Relaxed surfaces of YSc2Te4 (C2/m)

Miller indices refer to the conventional cell with roughly a = 15.9 Å, b = 4.2 Å, c = 7.3 Å, beta = 116.8°. A slab's termination, or an adsorbate's site, needn't be the most stable one. Unless it was free, the lattice is the bulk crystal's, which may come from another functional.

A (20-1) slab (4 Sc, 8 Te and 2 Y atoms), relaxed in r2SCAN+rVV10:
14
Lattice="4.1818 0 0 2.0909 7.961 0 0 0 25.546" pbc="T T F"
Te 4.182 6.737 7.6
Te 4.182 2.765 8.187
Sc 2.091 4.759 8.268
Y 2.091 7.954 9.498
Te 2.091 5.277 11.04
Sc 4.182 3.235 11.127
Te 2.091 1.134 11.464
Te 4.182 3.451 14.082
Sc 2.091 1.35 14.419
Te 2.091 7.269 14.506
Y 2.091 4.592 16.048
Sc 2.091 7.787 17.278
Te 2.091 1.821 17.359
Te 4.182 5.809 17.946
